Relaxed structures from a DFT study of Cl at the coincidence interface of Rh(111) with β-Si3N4(0001)

They can include metastable forms and reference structures, such as a clean host or a free molecule. Learned potentials proposed many of the starting structures, and made any amorphous part.

A periodic cell (ClN96Rh124Si72), relaxed in r2SCAN with the first 67 atoms held:
293
Lattice="13.4368 0 0 -6.7184 11.6366 0 0 0 22.7301" pbc="T T T"
Rh 10.272 2.327 1.402
Rh 6.217 4.758 1.366
Rh -0.51 6.887 1.366
Rh 3.595 9.337 1.402
Rh -5.709 11.634 1.366
Rh -0.433 11.614 1.402
Rh -0.466 2.345 1.535
Rh 4.921 2.306 1.535
Rh 8.904 4.659 1.485
Rh 2.261 6.991 1.535
Rh -1.768 9.264 1.485
Rh 6.298 9.356 1.485
Rh 11.728 0.051 1.618
Rh 7.529 2.377 1.618
Rh 0.896 9.215 1.618
Rh 3.647 0.031 1.661
Rh 8.957 0.002 1.681
Rh 2.267 2.318 1.717
Rh -1.8 4.586 1.661
Rh 0.871 4.637 1.717
Rh 3.578 4.687 1.717
Rh -3.114 6.835 1.651
Rh 4.869 7.025 1.661
Rh 7.474 7.039 1.651
Rh -4.362 9.404 1.651
N 11.208 1.064 20.898
N 2.041 1.397 20.892
N 6.912 1.42 20.898
N 4.489 4.951 20.892
N 0.186 5.294 20.892
N 8.804 5.269 20.897
N -2.246 8.872 20.897
N 6.876 9.138 20.897
N 2.033 9.158 20.898
Si 5.164 1.6 20.961
Si -1.199 2.488 20.961
Si 9.484 3.67 20.998
Si -1.53 5.523 21.014
Si 5.545 6.323 21.014
Si 2.751 7.554 20.961
Si 5.152 9.348 20.998
Si -1.201 10.26 20.998
Si -4.018 11.432 21.014
N -2.229 3.908 21.07
N 4.496 7.736 21.07
N -2.269 11.634 21.07
N 2.239 3.881 22.198
N 8.957 0.002 22.286
Si 10.708 0.246 22.33
Si 7.87 1.396 22.33
Si 1.521 2.25 22.301
N -0.155 2.424 22.279
N 4.697 2.535 22.279
Si 4.01 4.075 22.301
Si 1.185 5.318 22.301
N 2.175 6.682 22.279
N -4.48 7.76 22.282
Si 1.574 10 22.33
N 9.006 2.753 22.417
Si 8.342 6.039 22.371
N 6.59 6.101 22.415
N -1.86 6.539 22.415
Si -2.683 8.087 22.371
Si 7.775 9.152 22.371
N 4.597 10.22 22.417
N -0.169 10.305 22.417
N -4.733 10.638 22.415
Rh 6.286 1.537 3.688
Rh 11.619 1.55 3.689
Rh 0.88 6.226 3.744
Rh -3.099 8.521 3.749
Rh 2.259 8.558 3.674
Rh 7.617 8.57 3.749
Rh 0.887 1.534 3.761
Rh 3.638 1.552 3.832
Rh 8.956 1.57 3.792
Rh -0.469 3.839 3.826
Rh 4.953 3.882 3.759
Rh 7.607 3.89 3.806
Rh 10.299 3.862 3.802
Rh -1.782 6.195 3.793
Rh 3.563 6.244 3.816
Rh 6.258 6.203 3.792
Rh 8.929 6.188 3.75
Rh -0.457 8.524 3.796
Rh 4.92 8.549 3.786
Rh -4.466 10.877 3.796
Rh -1.77 10.869 3.781
Rh 0.881 10.862 3.784
Rh 3.601 10.861 3.782
Rh 6.292 10.865 3.804
Rh 2.239 3.887 3.881
Rh 10.327 0.776 5.938
Rh -0.425 5.436 5.949
Rh 4.931 5.41 5.947
Rh 0.91 7.743 5.923
Rh -4.469 7.762 5.884
Rh 2.248 10.092 5.896
Rh -0.45 0.789 5.975
Rh 2.231 0.792 5.955
Rh 4.958 0.79 5.983
Rh 7.623 0.788 5.955
Rh 0.879 3.104 6.015
Rh 3.594 3.086 6.011
Rh 6.28 3.091 5.979
Rh 8.971 3.117 5.989
Rh 11.649 3.082 5.989
Rh -3.132 5.436 5.968
Rh 2.258 5.449 6.008
Rh 7.611 5.43 5.963
Rh -1.769 7.753 5.977
Rh 3.571 7.774 5.963
Rh 6.285 7.765 5.954
Rh -5.805 10.098 5.968
Rh -3.121 10.082 5.964
Rh -0.466 10.096 5.97
Rh 4.959 10.089 5.957
Rh 0.919 9.329 7.991
Rh 0.881 0.014 8.132
Rh 3.571 0.029 8.101
Rh 8.979 0.017 8.109
Rh 6.284 4.629 8.134
Rh -1.742 4.672 8.1
Rh 4.924 6.947 8.084
Rh -3.16 7.013 8.132
Rh 7.665 7.008 8.124
Rh -4.463 9.268 8.134
Rh 3.614 9.307 8.074
Rh 6.299 0.02 8.173
Rh 2.232 2.329 8.168
Rh 10.336 2.302 8.154
Rh 7.655 2.362 8.183
Rh 3.599 4.649 8.16
Rh 0.908 4.671 8.166
Rh 9 4.675 8.172
Rh -0.398 7.014 8.166
Rh -1.789 9.342 8.195
Rh 6.282 9.276 8.17
Rh 4.958 11.588 8.189
Rh -0.428 2.322 8.273
Rh 4.925 2.343 8.265
Rh 2.255 6.958 8.256
Cl 1.495 9.334 10.103
Rh 6.324 6.22 10.172
Rh -1.824 6.251 10.183
Rh 4.784 8.392 10.248
Rh -4.524 10.811 10.181
Rh 8.983 1.578 10.311
Rh 10.464 3.836 10.29
Rh 2.232 3.889 10.297
Rh 3.544 10.776 10.297
Rh -1.869 11.029 10.297
Rh 11.61 1.376 10.376
Rh 6.355 1.713 10.367
Rh 8.988 6.216 10.441
Rh 0.922 1.465 10.513
Rh 3.535 1.714 10.51
Rh -0.316 3.803 10.506
Rh 4.973 3.961 10.508
Rh 7.683 3.956 10.473
Rh 3.46 6.125 10.481
Rh 0.813 6.17 10.49
Rh 7.596 8.502 10.467
Rh -3.187 8.578 10.471
Rh 6.249 10.768 10.46
Rh -0.63 8.493 10.675
Rh 0.714 11.118 11.206
N 2.072 1.373 12.281
Si 5.078 1.518 12.348
Si 9.301 3.692 12.319
N 4.489 4.999 12.269
N 0.145 5.268 12.286
N 8.616 5.277 12.268
Si -1.575 5.552 12.318
Si 5.561 6.373 12.301
Si 2.735 7.574 12.306
N 4.539 7.84 12.333
N -2.119 8.729 12.292
N 6.941 9.267 12.281
Si 5.222 9.486 12.312
Si -4.047 11.371 12.317
N 6.81 1.158 12.366
N 11.21 1.218 12.403
Si -1.204 2.576 12.369
N 11.068 3.95 12.383
Si -1.111 10.152 12.44
N -2.27 11.488 12.403
N 2.179 9.149 12.489
N 2.248 3.88 13.59
N -4.478 7.764 13.643
N 8.96 0.003 13.693
Si 10.703 0.24 13.692
Si 7.891 1.375 13.72
Si 1.55 2.286 13.677
N 4.697 2.474 13.742
N 8.843 2.841 13.748
Si 3.978 4.085 13.663
Si 1.202 5.283 13.675
Si 8.217 6.176 13.692
N 2.239 6.687 13.749
Si -2.734 7.927 13.716
Si 7.926 9.179 13.705
N -0.182 2.51 13.77
N -2.037 6.35 13.784
N 6.498 6.37 13.762
Si 1.579 9.999 13.782
N 4.743 10.299 13.756
N -4.501 10.581 13.785
N -0.179 10.133 13.885
N 2.006 1.424 15.148
N 4.489 4.905 15.14
N 8.708 5.304 15.148
N 4.469 7.77 15.147
N 4.475 0 15.179
N 11.196 1.047 15.18
N 6.929 1.42 15.184
Si 5.189 1.609 15.189
Si -1.206 2.458 15.188
Si 9.421 3.696 15.173
N 11.179 3.872 15.151
N 0.222 5.309 15.151
Si -1.53 5.478 15.195
Si 5.5 6.348 15.183
Si 2.72 7.572 15.18
N -2.257 8.786 15.182
N 6.938 9.183 15.162
Si 5.189 9.381 15.175
Si -3.994 11.455 15.197
N 2.026 9.172 15.253
Si -1.214 10.201 15.252
N 8.951 0.004 16.62
Si 10.7 0.192 16.607
Si 7.915 1.419 16.615
Si 1.527 2.273 16.594
N -0.224 2.449 16.622
N 4.707 2.468 16.619
N 8.933 2.857 16.623
N 2.237 3.88 16.579
Si 3.985 4.074 16.59
Si 1.198 5.3 16.595
Si 8.235 6.148 16.601
N -2.011 6.34 16.636
N 6.485 6.323 16.625
N 2.231 6.72 16.622
N 8.946 7.754 16.607
Si -2.746 7.941 16.619
Si 7.911 9.176 16.607
N 4.716 10.229 16.626
N -4.502 10.611 16.636
Si 1.524 10.03 16.651
N -0.231 10.201 16.681
N 1.995 1.411 18.039
N 4.496 4.908 18.037
N 0.217 5.322 18.042
N 8.716 5.29 18.044
N 4.466 0.001 18.1
N 11.21 1.028 18.05
N 6.934 1.445 18.053
Si 5.18 1.611 18.065
Si -1.204 2.462 18.064
Si 9.448 3.691 18.073
N 11.194 3.882 18.087
Si -1.535 5.493 18.088
Si 5.519 6.34 18.082
Si 2.73 7.565 18.064
N 4.478 7.758 18.086
N -2.237 8.788 18.06
N 2 9.168 18.078
N 6.933 9.194 18.051
Si 5.182 9.367 18.074
Si -1.215 10.22 18.106
Si -4.001 11.444 18.088
N 8.955 0.004 19.517
Si 10.705 0.184 19.484
Si 7.923 1.427 19.484
Si 1.522 2.27 19.476
N -0.226 2.454 19.495
N 4.704 2.462 19.496
N 8.96 2.846 19.523
N 2.237 3.88 19.489
Si 3.99 4.069 19.475
Si 1.2 5.305 19.477
Si 8.254 6.144 19.491
N 6.505 6.317 19.53
N -2.011 6.356 19.534
N 2.237 6.724 19.497
N 8.952 7.756 19.517
Si -2.739 7.956 19.499
Si 7.906 9.17 19.493
Si 1.521 10.035 19.496
N -0.227 10.223 19.54
N 4.697 10.213 19.525
N -4.508 10.6 19.535

A slab (ClN96Rh125Si72), relaxed in r2SCAN with the first 67 atoms held:
294
Lattice="13.4368 0 0 -6.7184 11.6366 0 0 0 34" pbc="T T F"
N 11.208 1.063 15.329
N 2.041 1.396 15.323
N 6.912 1.42 15.329
N 4.489 4.951 15.323
N 0.187 5.293 15.323
N 8.804 5.268 15.328
N -2.246 8.872 15.328
N 6.876 9.137 15.328
N 2.033 9.157 15.329
Si 5.164 1.599 15.392
Si -1.199 2.487 15.392
Si 9.484 3.669 15.429
Si -1.53 5.523 15.445
Si 5.546 6.323 15.445
Si 2.751 7.554 15.392
Si 5.152 9.348 15.429
Si -1.201 10.26 15.429
Si -4.018 11.432 15.445
N -2.229 3.907 15.501
N 4.496 7.736 15.501
N -2.269 11.634 15.501
N 2.239 3.88 16.629
N 8.957 0.001 16.717
Si 1.521 2.249 16.732
N -0.155 2.424 16.71
N 4.697 2.535 16.71
Si 4.01 4.074 16.732
Si 1.185 5.317 16.732
N 2.175 6.682 16.71
N -4.48 7.759 16.713
Si 10.708 0.245 16.761
Si 7.87 1.396 16.761
N 9.006 2.753 16.848
Si 8.342 6.039 16.802
N 6.59 6.101 16.846
N -1.86 6.539 16.846
Si -2.683 8.087 16.802
Si 7.775 9.151 16.802
Si 1.574 9.999 16.761
N 4.597 10.22 16.848
N -0.169 10.304 16.848
N -4.733 10.638 16.846
Rh 6.217 4.757 18.527
Rh -0.51 6.887 18.527
Rh -5.709 11.633 18.527
Rh 10.272 2.327 18.563
Rh 8.904 4.658 18.646
Rh -1.767 9.263 18.646
Rh 3.595 9.336 18.563
Rh 6.298 9.356 18.646
Rh -0.433 11.614 18.563
Rh -0.466 2.344 18.696
Rh 4.921 2.306 18.696
Rh 2.261 6.99 18.696
Rh 3.647 0.03 18.823
Rh 8.957 0.001 18.842
Rh 11.728 0.05 18.779
Rh 7.529 2.376 18.779
Rh -1.799 4.586 18.823
Rh -3.114 6.835 18.813
Rh 4.869 7.025 18.823
Rh 7.474 7.038 18.813
Rh 0.896 9.214 18.779
Rh -4.362 9.404 18.813
Rh 2.267 2.317 18.878
Rh 0.871 4.637 18.878
Rh 3.578 4.686 18.878
Cl 4.723 10.289 4.907
N -2.234 3.927 6.501
N 4.488 7.757 6.532
N -2.247 11.631 6.51
Si 5.321 9.384 6.628
N 11.112 1.151 6.748
N 2.031 1.422 6.715
N 6.933 1.411 6.71
N 4.52 4.916 6.725
N 0.232 5.303 6.71
N 8.743 5.313 6.718
N -2.242 8.793 6.718
N 1.972 9.146 6.725
N 6.948 9.179 6.741
Si 2.773 0.023 6.949
Si 5.35 1.444 6.946
Si 12.017 2.446 6.945
Si -1.349 5.359 6.945
Si 2.821 7.803 6.941
Si 9.512 3.928 6.95
Si 5.284 6.309 6.967
Si -1.428 10.151 6.954
Si 10.698 0.18 8.055
Si 7.93 1.418 8.064
Si 1.538 2.287 8.067
N 2.251 3.885 8.104
Si 3.997 4.073 8.068
Si 1.225 5.306 8.066
Si 8.241 6.16 8.077
N -4.469 7.752 8.126
Si -2.736 7.945 8.08
Si 7.913 9.156 8.075
Si 1.525 10.032 8.067
N 4.704 10.207 8.094
N 2.232 11.635 8.104
N 4.664 2.418 8.171
N -0.227 2.52 8.166
N 8.994 2.847 8.172
N -2.04 6.311 8.181
N 6.489 6.392 8.186
N 2.301 6.712 8.168
N -0.244 10.272 8.178
N -4.426 10.581 8.182
Si 5.22 9.385 9.549
N 4.478 0.003 9.594
N 11.223 0.997 9.588
N 1.968 1.42 9.592
N 6.964 1.47 9.591
Si 5.215 1.615 9.63
Si -1.213 2.432 9.621
Si 9.432 3.712 9.636
N -2.239 3.881 9.581
N 4.515 4.88 9.599
N 0.248 5.348 9.59
N 8.688 5.299 9.602
Si -1.5 5.492 9.639
Si 5.51 6.333 9.641
Si 2.723 7.592 9.625
N 4.478 7.767 9.583
N -2.209 8.758 9.603
N 1.965 9.177 9.594
N 6.966 9.222 9.597
Si -1.211 10.199 9.641
Si -4.006 11.466 9.639
N 8.961 0.002 11.048
Si 10.712 0.175 11.013
Si 7.929 1.42 11.023
Si 1.526 2.276 11.023
Si 3.99 4.069 11.025
Si 1.208 5.303 11.023
Si 8.245 6.157 11.033
Si -2.733 7.946 11.033
Si 7.918 9.18 11.027
Si 1.53 10.036 11.024
N 4.713 10.208 11.032
N -0.227 2.454 11.054
N 4.708 2.459 11.06
N 8.956 2.851 11.071
N 2.241 3.881 11.054
N -2.01 6.338 11.074
N 6.495 6.337 11.079
N 2.239 6.73 11.057
N -4.478 7.761 11.059
N -0.225 10.216 11.074
N -4.483 10.607 11.075
N 4.476 0 12.534
N 11.217 1.018 12.474
N 1.995 1.41 12.478
N 6.945 1.444 12.478
Si 5.191 1.607 12.495
Si -1.206 2.457 12.49
Si 9.452 3.694 12.511
N -2.239 3.882 12.531
N 4.502 4.906 12.481
N 0.221 5.327 12.477
N 8.721 5.292 12.487
Si -1.529 5.492 12.519
Si 5.521 6.341 12.519
Si 2.735 7.573 12.492
N 4.481 7.758 12.53
N -2.222 8.787 12.487
N 1.997 9.173 12.479
N 6.938 9.2 12.483
Si 5.187 9.366 12.484
Si -1.204 10.221 12.513
Si -3.992 11.446 12.519
Si 10.709 0.179 13.902
Si 7.927 1.424 13.906
Si 1.52 2.269 13.903
N -0.228 2.453 13.93
N 4.708 2.458 13.932
N 2.239 3.88 13.944
Si 3.994 4.064 13.903
Si 1.203 5.309 13.903
Si 8.256 6.147 13.919
N 2.236 6.73 13.931
Si -2.733 7.958 13.919
Si 7.908 9.174 13.916
Si 1.524 10.033 13.906
N 8.959 0.001 13.954
N 8.963 2.844 13.964
N 6.508 6.32 13.973
N -2.008 6.358 13.971
N -4.48 7.76 13.962
N -0.224 10.222 13.965
N 4.699 10.209 13.954
N -4.502 10.6 13.971
Rh 0.89 1.524 20.922
Rh 6.286 1.527 20.852
Rh 11.619 1.544 20.85
Rh 4.947 3.885 20.922
Rh 0.877 6.217 20.921
Rh 8.921 6.185 20.913
Rh -3.104 8.508 20.912
Rh 2.248 8.555 20.851
Rh 4.915 8.554 20.949
Rh 7.617 8.569 20.912
Rh 3.631 1.54 20.978
Rh 8.953 1.556 20.958
Rh -0.479 3.837 20.979
Rh 2.238 3.872 21.033
Rh 7.598 3.891 20.964
Rh 10.287 3.852 20.952
Rh -1.786 6.183 20.962
Rh 3.564 6.249 20.979
Rh 6.25 6.204 20.963
Rh -0.454 8.508 20.965
Rh 0.888 10.849 20.957
Rh -4.467 10.873 20.963
Rh -1.767 10.855 20.953
Rh 3.593 10.856 20.96
Rh 6.292 10.862 20.966
Rh -0.441 0.771 23.134
Rh 2.244 0.773 23.149
Rh 4.942 0.771 23.141
Rh 7.616 0.775 23.128
Rh 10.303 0.766 23.127
Rh 6.266 3.104 23.134
Rh 8.947 3.104 23.144
Rh 11.637 3.083 23.143
Rh -0.449 5.419 23.149
Rh 4.921 5.427 23.149
Rh 10.289 5.416 23.13
Rh 0.889 7.746 23.134
Rh 3.574 7.766 23.141
Rh 6.268 7.768 23.128
Rh 8.957 7.752 23.093
Rh -3.122 10.073 23.131
Rh -0.45 10.067 23.145
Rh 2.234 10.078 23.129
Rh 4.938 10.086 23.146
Rh 0.886 3.099 23.167
Rh 3.585 3.09 23.167
Rh 2.244 5.433 23.165
Rh 7.595 5.434 23.152
Rh -1.791 7.733 23.152
Rh -5.806 10.09 23.154
Rh -0.458 2.318 25.312
Rh 2.241 2.32 25.339
Rh 4.934 2.315 25.312
Rh 7.61 2.316 25.323
Rh 10.294 2.317 25.305
Rh -1.799 4.643 25.324
Rh 0.894 4.646 25.338
Rh 3.58 4.65 25.337
Rh 6.268 4.643 25.323
Rh 8.954 4.648 25.319
Rh -3.144 6.972 25.298
Rh -0.443 6.976 25.323
Rh 2.241 6.986 25.311
Rh 4.925 6.983 25.323
Rh 7.614 6.985 25.297
Rh -4.472 9.298 25.3
Rh -1.79 9.299 25.32
Rh 0.9 9.303 25.323
Rh 3.583 9.309 25.304
Rh 6.272 9.304 25.32
Rh -5.828 11.634 25.324
Rh -3.129 11.626 25.324
Rh -0.443 11.627 25.304
Rh 2.239 11.629 25.311
Rh 4.924 11.635 25.324
Rh 0.894 1.547 27.476
Rh 3.587 1.544 27.479
Rh 6.271 1.543 27.472
Rh 8.954 1.544 27.47
Rh 11.64 1.55 27.471
Rh -0.455 3.873 27.481
Rh 2.239 3.876 27.492
Rh 4.926 3.875 27.475
Rh 7.612 3.877 27.477
Rh 10.298 3.876 27.475
Rh -1.791 6.205 27.46
Rh 0.896 6.205 27.474
Rh 3.584 6.208 27.479
Rh 6.272 6.202 27.46
Rh 8.956 6.205 27.46
Rh -3.139 8.528 27.462
Rh -0.449 8.528 27.479
Rh 2.242 8.532 27.471
Rh 4.927 8.532 27.475
Rh 7.617 8.528 27.463
Rh -4.483 10.858 27.462
Rh -1.791 10.856 27.476
Rh 0.899 10.857 27.471
Rh 3.581 10.861 27.472
Rh 6.271 10.858 27.478

A slab (ClN96Rh125Si72), relaxed in r2SCAN with the first 67 atoms held:
294
Lattice="13.4368 0 0 -6.7184 11.6366 0 0 0 34" pbc="T T F"
N 11.208 1.063 15.329
N 2.041 1.396 15.323
N 6.912 1.42 15.329
N 4.489 4.951 15.323
N 0.187 5.293 15.323
N 8.804 5.268 15.328
N -2.246 8.872 15.328
N 6.876 9.137 15.328
N 2.033 9.157 15.329
Si 5.164 1.599 15.392
Si -1.199 2.487 15.392
Si 9.484 3.669 15.429
Si -1.53 5.523 15.445
Si 5.546 6.323 15.445
Si 2.751 7.554 15.392
Si 5.152 9.348 15.429
Si -1.201 10.26 15.429
Si -4.018 11.432 15.445
N -2.229 3.907 15.501
N 4.496 7.736 15.501
N -2.269 11.634 15.501
N 2.239 3.88 16.629
N 8.957 0.001 16.717
Si 1.521 2.249 16.732
N -0.155 2.424 16.71
N 4.697 2.535 16.71
Si 4.01 4.074 16.732
Si 1.185 5.317 16.732
N 2.175 6.682 16.71
N -4.48 7.759 16.713
Si 10.708 0.245 16.761
Si 7.87 1.396 16.761
N 9.006 2.753 16.848
Si 8.342 6.039 16.802
N 6.59 6.101 16.846
N -1.86 6.539 16.846
Si -2.683 8.087 16.802
Si 7.775 9.151 16.802
Si 1.574 9.999 16.761
N 4.597 10.22 16.848
N -0.169 10.304 16.848
N -4.733 10.638 16.846
Rh 6.217 4.757 18.527
Rh -0.51 6.887 18.527
Rh -5.709 11.633 18.527
Rh 10.272 2.327 18.563
Rh 8.904 4.658 18.646
Rh -1.767 9.263 18.646
Rh 3.595 9.336 18.563
Rh 6.298 9.356 18.646
Rh -0.433 11.614 18.563
Rh -0.466 2.344 18.696
Rh 4.921 2.306 18.696
Rh 2.261 6.99 18.696
Rh 3.647 0.03 18.823
Rh 8.957 0.001 18.842
Rh 11.728 0.05 18.779
Rh 7.529 2.376 18.779
Rh -1.799 4.586 18.823
Rh -3.114 6.835 18.813
Rh 4.869 7.025 18.823
Rh 7.474 7.038 18.813
Rh 0.896 9.214 18.779
Rh -4.362 9.404 18.813
Rh 2.267 2.317 18.878
Rh 0.871 4.637 18.878
Rh 3.578 4.686 18.878
N 4.478 -0.001 6.501
N 11.195 3.881 6.501
N 4.48 7.76 6.501
N 11.188 1.039 6.701
N 2.023 1.425 6.703
N 6.942 1.414 6.701
N 4.473 4.921 6.703
N 0.22 5.294 6.703
N 8.74 5.308 6.707
N -2.248 8.796 6.707
N 2.022 9.186 6.701
N 6.943 9.172 6.707
Si 5.36 1.446 6.943
Si 12.006 2.394 6.943
Si 9.503 3.922 6.95
Si 2.786 7.801 6.943
Si 5.361 9.204 6.95
Si -1.43 10.15 6.95
Si 2.787 0.04 6.951
Si -1.36 5.325 6.951
Si 5.29 6.274 6.951
N 8.957 0.001 8.095
Si 10.698 0.184 8.064
Si 7.928 1.417 8.064
Si 1.528 2.28 8.064
N 2.239 3.88 8.096
Si 3.98 4.064 8.064
Si 1.208 5.296 8.064
Si 8.245 6.16 8.071
N -4.48 7.759 8.104
Si -2.739 7.942 8.071
Si 7.928 9.175 8.071
Si 1.527 10.039 8.064
N 4.665 2.42 8.159
N -0.239 2.508 8.158
N 9.008 2.833 8.166
N -2.054 6.299 8.169
N 6.48 6.388 8.169
N 2.29 6.712 8.159
N 4.666 10.178 8.166
N -0.239 10.266 8.166
N -4.428 10.589 8.169
N 4.478 0.001 9.572
N 11.226 0.994 9.583
N 1.965 1.417 9.584
N 6.963 1.47 9.583
Si 5.214 1.614 9.627
Si -1.211 2.437 9.627
Si 9.432 3.71 9.636
N -2.241 3.88 9.572
N 4.508 4.874 9.584
N 0.243 5.349 9.584
N 8.683 5.297 9.59
Si -1.506 5.494 9.639
Si 5.509 6.316 9.639
Si 2.713 7.59 9.627
N 4.479 7.759 9.572
N -2.21 8.752 9.59
N 1.964 9.177 9.583
N 6.962 9.227 9.59
Si 5.214 9.372 9.636
Si -1.211 10.194 9.636
Si -4.005 11.467 9.639
N 8.957 0.001 11.034
Si 10.702 0.186 11.024
Si 7.925 1.42 11.024
Si 1.527 2.274 11.025
N 2.239 3.88 11.037
Si 3.985 4.066 11.025
Si 1.204 5.299 11.025
Si 8.246 6.154 11.032
N -4.48 7.759 11.044
Si -2.735 7.946 11.033
Si 7.923 9.177 11.033
Si 1.526 10.034 11.024
N -0.227 2.454 11.05
N 4.706 2.458 11.05
N 8.956 2.849 11.063
N -2.013 6.338 11.067
N 6.493 6.333 11.067
N 2.237 6.728 11.05
N -0.228 10.213 11.063
N 4.706 10.214 11.063
N -4.483 10.606 11.067
N 4.475 -0.001 12.518
N 11.214 1.024 12.472
N 1.994 1.408 12.472
N 6.943 1.444 12.472
Si 5.189 1.607 12.495
Si -1.205 2.462 12.495
Si 9.451 3.693 12.513
N -2.24 3.884 12.518
N 4.502 4.904 12.472
N 0.22 5.328 12.472
N 8.719 5.291 12.479
Si -1.53 5.494 12.52
Si 5.521 6.337 12.52
Si 2.732 7.572 12.495
N 4.481 7.757 12.518
N -2.223 8.787 12.479
N 1.996 9.172 12.472
N 6.939 9.2 12.48
Si 5.189 9.364 12.513
Si -1.205 10.22 12.513
Si -3.993 11.446 12.52
N 8.957 0.001 13.94
Si 10.706 0.185 13.911
Si 7.924 1.424 13.911
Si 1.523 2.269 13.908
N -0.227 2.453 13.924
N 4.707 2.458 13.924
N 2.239 3.88 13.927
Si 3.992 4.066 13.908
Si 1.202 5.305 13.908
Si 8.258 6.146 13.924
N 2.236 6.729 13.924
N -4.48 7.759 13.947
Si -2.733 7.96 13.924
Si 7.91 9.171 13.924
Si 1.524 10.032 13.911
N 8.962 2.843 13.956
N 6.508 6.32 13.964
N -2.009 6.358 13.964
N -0.225 10.221 13.956
N 4.697 10.213 13.956
N -4.502 10.6 13.964
Rh 6.284 1.526 20.85
Rh 2.248 8.554 20.85
Rh 0.889 1.526 20.927
Rh 11.619 1.543 20.851
Rh 4.943 3.883 20.925
Rh 0.875 6.215 20.924
Rh 8.918 6.184 20.91
Rh -3.104 8.507 20.91
Rh 4.913 8.553 20.946
Rh 7.616 8.568 20.907
Rh 3.628 1.54 20.982
Rh 8.952 1.555 20.958
Rh -0.478 3.835 20.983
Rh 10.288 3.85 20.953
Rh 2.235 3.871 21.035
Rh 7.595 3.89 20.961
Rh -1.784 6.18 20.965
Rh 3.558 6.245 20.982
Rh 6.249 6.205 20.956
Rh -0.454 8.506 20.963
Rh 0.887 10.848 20.957
Rh -4.469 10.877 20.966
Rh -1.768 10.855 20.953
Rh 3.591 10.857 20.96
Rh 6.291 10.864 20.968
Rh -0.441 0.766 23.139
Rh 4.941 0.771 23.14
Rh 7.615 0.774 23.127
Rh 10.303 0.766 23.127
Rh 6.265 3.105 23.133
Rh 8.946 3.105 23.143
Rh 11.632 3.085 23.147
Rh 4.927 5.43 23.135
Rh 10.281 5.418 23.117
Rh 0.889 7.745 23.133
Rh 3.573 7.764 23.139
Rh 6.266 7.767 23.13
Rh 8.956 7.752 23.093
Rh -5.809 10.083 23.143
Rh -3.125 10.072 23.13
Rh -0.452 10.066 23.142
Rh 2.233 10.078 23.127
Rh 4.938 10.084 23.145
Rh 2.242 0.769 23.155
Rh 0.884 3.097 23.168
Rh 3.588 3.094 23.172
Rh -0.455 5.419 23.154
Rh 2.246 5.432 23.172
Rh 7.594 5.433 23.153
Rh -1.793 7.731 23.151
Rh -0.458 2.318 25.311
Rh 2.238 2.321 25.336
Rh 4.933 2.314 25.309
Rh 7.609 2.316 25.319
Rh 10.293 2.315 25.302
Rh 0.891 4.639 25.337
Rh 6.261 4.642 25.32
Rh 8.957 4.647 25.314
Rh -3.144 6.967 25.293
Rh -0.445 6.975 25.322
Rh 2.239 6.985 25.309
Rh 4.921 6.978 25.319
Rh 7.613 6.985 25.293
Rh -4.476 9.301 25.296
Rh -1.792 9.298 25.315
Rh 0.898 9.303 25.321
Rh 3.583 9.308 25.3
Rh 6.272 9.307 25.317
Rh -3.13 11.626 25.325
Rh -0.445 11.626 25.301
Rh 2.237 11.628 25.31
Rh 4.922 11.634 25.325
Rh 0.89 0.011 25.357
Rh -1.786 4.633 25.357
Rh 3.563 4.639 25.369
Rh 0.892 1.499 27.51
Rh 3.62 1.522 27.475
Rh 6.277 1.541 27.469
Rh 8.946 1.542 27.469
Rh 11.606 1.53 27.467
Rh -0.501 3.897 27.519
Rh 2.283 3.9 27.532
Rh 4.941 3.873 27.477
Rh 7.61 3.876 27.476
Rh 10.279 3.875 27.476
Rh -1.802 6.216 27.459
Rh 0.894 6.239 27.467
Rh 3.592 6.219 27.478
Rh 6.276 6.203 27.456
Rh 8.949 6.207 27.456
Rh -3.141 8.525 27.459
Rh -0.453 8.532 27.476
Rh 2.244 8.535 27.468
Rh 4.926 8.53 27.474
Rh 7.615 8.522 27.459
Rh -4.477 10.843 27.463
Rh -1.789 10.847 27.474
Rh 6.263 10.843 27.479
Rh 0.898 10.855 27.468
Rh 3.576 10.853 27.47
Cl 0.886 3.096 29.351
